Relaxed crystal structures

WMoN4 (P63/mmc), relaxed in r2SCAN:
{"group": "P6_3/mmc", "cell": {"a": 2.905, "c": 15.643}, "sites": [["W", "2a", 0, 0, 0], ["Mo", "2b", 0, 0, 0.25], ["N", "4f", "1/3", "2/3", 0.0812], ["N", "4f", "1/3", "2/3", 0.1705]]}

WMoN4 (F-43m), relaxed in r2SCAN:
{"group": "F-43m", "cell": {"a": 8.489}, "sites": [["W", "4a", 0, 0, 0], ["Mo", "4c", 0.25, 0.25, 0.25], ["N", "16e", 0.1253, 0.1253, 0.1253]]}

WMoN4 (Pm-3n), no spin, relaxed in r2SCAN:
{"group": "Pm-3n", "cell": {"a": 10.263}, "sites": [["W", "6c", 0.25, 0, 0.5], ["Mo", "6d", 0.25, 0.5, 0], ["N", "24k", 0, 0.3544, 0.3549]]}

WMoN4 (P21), relaxed in r2SCAN:
{"group": "P2_1", "cell": {"a": 3.654, "b": 6.313, "c": 5.322, "beta": 113.45}, "sites": [["W", "2a", 0.339, 0.34, 0.9455], ["Mo", "2a", 0.3411, 0.1365, 0.4461], ["N", "2a", 0.1863, 0.0316, 0.7739], ["N", "2a", 0.1857, 0.445, 0.2694], ["N", "2a", 0.2701, 0.6324, 0.7574], ["N", "2a", 0.2677, 0.8425, 0.2464]]}

WMoN4 (Pc), no spin, relaxed in r2SCAN:
{"group": "Pc", "cell": {"a": 3.659, "b": 6.294, "c": 5.325, "beta": 113.6}, "sites": [["W", "2a", 0, 0.1058, 0], ["Mo", "2a", 0.322, 0.4019, 0.6089], ["N", "2a", 0.3951, 0.1004, 0.808], ["N", "2a", 0.4822, 0.2925, 0.2827], ["N", "2a", 0.8524, 0.2046, 0.3249], ["N", "2a", 0.9336, 0.39, 0.8077]]}

WMoN4 (P1), relaxed in r2SCAN:
{"group": "P1", "cell": {"a": 4.971, "b": 4.971, "c": 55.809, "alpha": 87.66, "beta": 89.14, "gamma": 60}, "sites": [["W", "1a", 0, 0, 0], ["W", "1a", 0.0039, 0.9756, 0.0488], ["W", "1a", 0.0151, 0.9067, 0.1866], ["W", "1a", 0.0264, 0.8365, 0.3268], ["W", "1a", 0.0372, 0.7697, 0.4607], ["W", "1a", 0.3369, 0.3113, 0.0441], ["W", "1a", 0.3408, 0.2869, 0.0929], ["W", "1a", 0.356, 0.1931, 0.2804], ["W", "1a", 0.36, 0.1687, 0.3291], ["W", "1a", 0.6596, 0.7103, 0.9125], ["W", "1a", 0.6704, 0.6435, 0.0465], ["W", "1a", 0.6929, 0.5044, 0.3245], ["W", "1a", 0.6968, 0.48, 0.3732], ["Mo", "1a", 0.011, 0.5975, 0.1373], ["Mo", "1a", 0.0191, 0.2158, 0.236], ["Mo", "1a", 0.0377, 0.1232, 0.4176], ["Mo", "1a", 0.3311, 0.0247, 0.9557], ["Mo", "1a", 0.345, 0.9313, 0.1373], ["Mo", "1a", 0.3529, 0.5481, 0.236], ["Mo", "1a", 0.3658, 0.4552, 0.4176], ["Mo", "1a", 0.6592, 0.3568, 0.9557], ["Mo", "1a", 0.6772, 0.2653, 0.1373], ["Mo", "1a", 0.6818, 0.5733, 0.1866], ["Mo", "1a", 0.6853, 0.882, 0.236], ["Mo", "1a", 0.6978, 0.7951, 0.4176], ["Mo", "1a", 0.999, 0.6849, 0.9557], ["N", "1a", 0.0067, 0.1729, 0.3495], ["N", "1a", 0.0096, 0.2486, 0.1606], ["N", "1a", 0.0138, 0.568, 0.2127], ["N", "1a", 0.0167, 0.2751, 0.1146], ["N", "1a", 0.02, 0.6103, 0.0692], ["N", "1a", 0.0236, 0.4713, 0.3949], ["N", "1a", 0.0279, 0.5303, 0.2586], ["N", "1a", 0.0336, 0.45, 0.4405], ["N", "1a", 0.0397, 0.7548, 0.4908], ["N", "1a", 0.0464, 0.1739, 0.3041], ["N", "1a", 0.184, 0.4272, 0.6313], ["N", "1a", 0.2885, 0.8574, 0.6826], ["N", "1a", 0.3209, 0.9809, 0.0237], ["N", "1a", 0.323, 0.4025, 0.8566], ["N", "1a", 0.3254, 0.6858, 0.9784], ["N", "1a", 0.3278, 0.3994, 0.837], ["N", "1a", 0.3295, 0.7023, 0.9327], ["N", "1a", 0.3418, 0.5942, 0.1606], ["N", "1a", 0.3417, 0.6028, 0.1146], ["N", "1a", 0.3462, 0.8902, 0.2127], ["N", "1a", 0.3463, 0.9799, 0.0692], ["N", "1a", 0.3506, 0.5001, 0.3041], ["N", "1a", 0.3543, 0.8776, 0.2586], ["N", "1a", 0.3673, 0.7777, 0.4405], ["N", "1a", 0.3697, 0.0807, 0.5363], ["N", "1a", 0.3715, 0.7942, 0.3949], ["N", "1a", 0.3741, 0.0775, 0.5167], ["N", "1a", 0.376, 0.4991, 0.3495], ["N", "1a", 0.4125, 0.6231, 0.6909], ["N", "1a", 0.5163, 0.0532, 0.7422], ["N", "1a", 0.6505, 0.3061, 0.0692], ["N", "1a", 0.6572, 0.7252, 0.8825], ["N", "1a", 0.6633, 0.03, 0.9327], ["N", "1a", 0.6694, 0.9501, 0.1146], ["N", "1a", 0.6733, 0.0086, 0.9784], ["N", "1a", 0.6768, 0.8696, 0.3041], ["N", "1a", 0.6806, 0.204, 0.2586], ["N", "1a", 0.6874, 0.9164, 0.1606], ["N", "1a", 0.6902, 0.3071, 0.0237], ["N", "1a", 0.6916, 0.2227, 0.2127], ["N", "1a", 0.7007, 0.1421, 0.3949], ["N", "1a", 0.7022, 0.8036, 0.3495], ["N", "1a", 0.7059, 0.1114, 0.4405], ["N", "1a", 0.7356, 0.334, 0.5782], ["N", "1a", 0.7445, 0.9362, 0.7337], ["N", "1a", 0.847, 0.3636, 0.7845], ["N", "1a", 0.8518, 0.1162, 0.5889], ["N", "1a", 0.9557, 0.5437, 0.6397], ["N", "1a", 0.9627, 0.1456, 0.7952], ["N", "1a", 0.991, 0.3685, 0.9327], ["N", "1a", 0.9947, 0.6764, 0.0237], ["N", "1a", 0.9961, 0.3379, 0.9784]]}

W12Mo13N36 (P3), no spin, relaxed in r2SCAN:
{"group": "P3", "cell": {"a": 4.956, "c": 30.821}, "sites": [["W", "1b", "1/3", "2/3", 0], ["Mo", "1c", "2/3", "1/3", 0], ["N", "3d", 0.3346, -0.0053, 0.0469], ["Mo", "3d", 0.6675, 0.0006, 0.0892], ["N", "3d", 0.3261, -0.001, 0.1303], ["W", "1a", 0, 0, 0.1697], ["N", "3d", 0.688, 0.0072, 0.2125], ["W", "1a", 0, 0, 0.2579], ["W", "1b", "1/3", "2/3", 0.2496], ["W", "1c", "2/3", "1/3", 0.2538], ["N", "3d", 0.6453, -0.014, 0.2949], ["W", "1b", "1/3", "2/3", 0.338], ["N", "3d", 0.3307, -0.0082, 0.3771], ["Mo", "3d", 0.6662, 0.0037, 0.4183], ["N", "3d", 0.3223, -0.0026, 0.4597], ["W", "1a", 0, 0, 0.5], ["N", "3d", 0.6602, -0.0051, 0.9532], ["Mo", "3d", 0.3331, 0.0006, 0.9109], ["N", "3d", 0.6734, 0, 0.8697], ["W", "1a", 0, 0, 0.8303], ["N", "3d", 0.312, -0.0072, 0.7875], ["W", "1a", 0, 0, 0.7421], ["W", "1c", "2/3", "1/3", 0.7504], ["W", "1b", "1/3", "2/3", 0.7463], ["N", "3d", 0.3547, 0.014, 0.7051], ["W", "1c", "2/3", "1/3", 0.662], ["N", "3d", 0.6693, 0.0082, 0.623], ["Mo", "3d", 0.3338, -0.0037, 0.5817], ["N", "3d", 0.6777, 0.0026, 0.5403]]}

WMoN4 (C2), relaxed in r2SCAN:
{"group": "C2", "cell": {"a": 4.938, "b": 8.649, "c": 59.966, "beta": 91.19}, "sites": [["W", "2a", 0, 0, 0], ["W", "4c", 0.0232, 0.6686, 0.0875], ["W", "4c", 0.0641, 0.3491, 0.1754], ["W", "4c", 0.0641, 0.988, 0.1754], ["W", "4c", 0.2296, 0.6686, 0.7796], ["W", "4c", 0.2387, 0.0063, 0.7792], ["W", "4c", 0.2385, 0.3308, 0.7792], ["Mo", "2a", 0, 0.3371, 0], ["Mo", "4c", 0.1298, 0.1686, 0.87], ["Mo", "4c", 0.1322, 0.5027, 0.8703], ["Mo", "4c", 0.1322, 0.8345, 0.8703], ["Mo", "4c", 0.1784, 0.1688, 0.0459], ["Mo", "4c", 0.1792, 0.5017, 0.0459], ["Mo", "4c", 0.1801, 0.8352, 0.0459], ["N", "4c", 0.0028, 0.3581, 0.7089], ["N", "4c", 0.0181, 0.0067, 0.3339], ["N", "4c", 0.0355, 0.3371, 0.3812], ["N", "4c", 0.0584, 0.6742, 0.4263], ["N", "4c", 0.0602, 0.1686, 0.7607], ["N", "4c", 0.0657, 0.5002, 0.7608], ["N", "4c", 0.0656, 0.837, 0.7608], ["N", "4c", 0.0676, 0.1685, 0.8029], ["N", "4c", 0.0832, 0.5038, 0.8027], ["N", "4c", 0.0832, 0.8334, 0.8027], ["N", "4c", 0.1454, 0.5069, 0.9329], ["N", "4c", 0.1446, 0.8305, 0.9329], ["N", "4c", 0.1543, 0.1663, 0.9759], ["N", "4c", 0.1568, 0.1684, 0.933], ["N", "4c", 0.1594, 0.8392, 0.9757], ["N", "4c", 0.1658, 0.5001, 0.9757], ["N", "4c", 0.1759, 0.2862, 0.2885], ["N", "4c", 0.1927, 0.5079, 0.1087], ["N", "4c", 0.1928, 0.8292, 0.1087], ["N", "4c", 0.2011, 0.1686, 0.152], ["N", "4c", 0.2022, 0.0632, 0.3402], ["N", "4c", 0.2034, 0.1686, 0.1087], ["N", "4c", 0.2105, 0.5011, 0.1516], ["N", "4c", 0.2105, 0.836, 0.1516], ["N", "4c", 0.2222, 0.3994, 0.3855], ["N", "4c", 0.2355, 0.7333, 0.4335]]}

WMoN4 (Pmmn), relaxed in r2SCAN:
{"group": "Pmmn", "origin": 2, "cell": {"a": 2.914, "b": 7.729, "c": 5.049}, "sites": [["W", "2a", 0.25, 0.25, 0.9175], ["Mo", "2b", 0.25, 0.75, 0.5843], ["N", "4e", 0.25, 0.0898, 0.2473], ["N", "4e", 0.25, 0.9099, 0.2475]]}

WMoN4 (Imm2), relaxed in r2SCAN:
{"group": "Imm2", "cell": {"a": 2.908, "b": 7.766, "c": 5.038}, "sites": [["W", "2a", 0, 0, 0.3333], ["Mo", "2b", 0, 0.5, 0.335], ["N", "4d", 0, 0.1597, 0.0027], ["N", "4d", 0, 0.3406, 0.9991]]}

WMoN4 (P21), relaxed in r2SCAN:
{"group": "P2_1", "cell": {"a": 4.883, "b": 4.925, "c": 5.145, "beta": 98.57}, "sites": [["W", "2a", 0.2876, 0.046, 0.9716], ["Mo", "2a", 0.287, 0.4156, 0.4734], ["N", "2a", 0.0653, 0.3072, 0.0877], ["N", "2a", 0.0677, 0.1594, 0.5866], ["N", "2a", 0.4271, 0.7431, 0.2284], ["N", "2a", 0.4293, 0.72, 0.731]]}

WMoN4 (P212121), relaxed in r2SCAN:
{"group": "P2_12_12_1", "cell": {"a": 9.333, "b": 5.807, "c": 5.331}, "sites": [["W", "4a", 0.1308, 0.1147, 0.8256], ["Mo", "4a", 0.8789, 0.9682, 0.1499], ["N", "4a", -0.0046, 0.1887, 0.2217], ["N", "4a", 0.9849, 0.8815, 0.8255], ["N", "4a", 0.235, 0.0623, 0.5563], ["N", "4a", 0.7792, 0.8943, 0.4765]]}

WN2 (P63/mmc), no spin, relaxed in r2SCAN:
{"group": "P6_3/mmc", "cell": {"a": 2.916, "c": 7.747}, "sites": [["W", "2c", "1/3", "2/3", 0.25], ["N", "4e", 0, 0, 0.0905]]}

WN2 (P21/c), no spin, relaxed in r2SCAN:
{"group": "P2_1/c", "cell": {"a": 4.881, "b": 4.935, "c": 5.152, "beta": 98.99}, "sites": [["W", "4e", 0.214, 0.0636, 0.279], ["N", "4e", 0.0698, 0.7388, 0.5215], ["N", "4e", 0.4339, 0.1746, 0.6603]]}

WMoN4 (Pmmn), relaxed in r2SCAN+rVV10:
{"group": "Pmmn", "origin": 2, "cell": {"a": 2.907, "b": 7.725, "c": 5.036}, "sites": [["W", "2a", 0.25, 0.25, 0.9175], ["Mo", "2b", 0.25, 0.75, 0.5842], ["N", "4e", 0.25, 0.0898, 0.2474], ["N", "4e", 0.25, 0.9099, 0.2476]]}

WMoN4 (Pmma), relaxed in r2SCAN:
{"group": "Pmma", "cell": {"a": 7.728, "b": 2.914, "c": 5.049}, "sites": [["W", "2e", 0.25, 0, 0.1672], ["Mo", "2f", 0.25, 0.5, 0.6661], ["N", "4i", 0.0897, 0, 0.4977], ["N", "4j", 0.0902, 0.5, 0.0022]]}
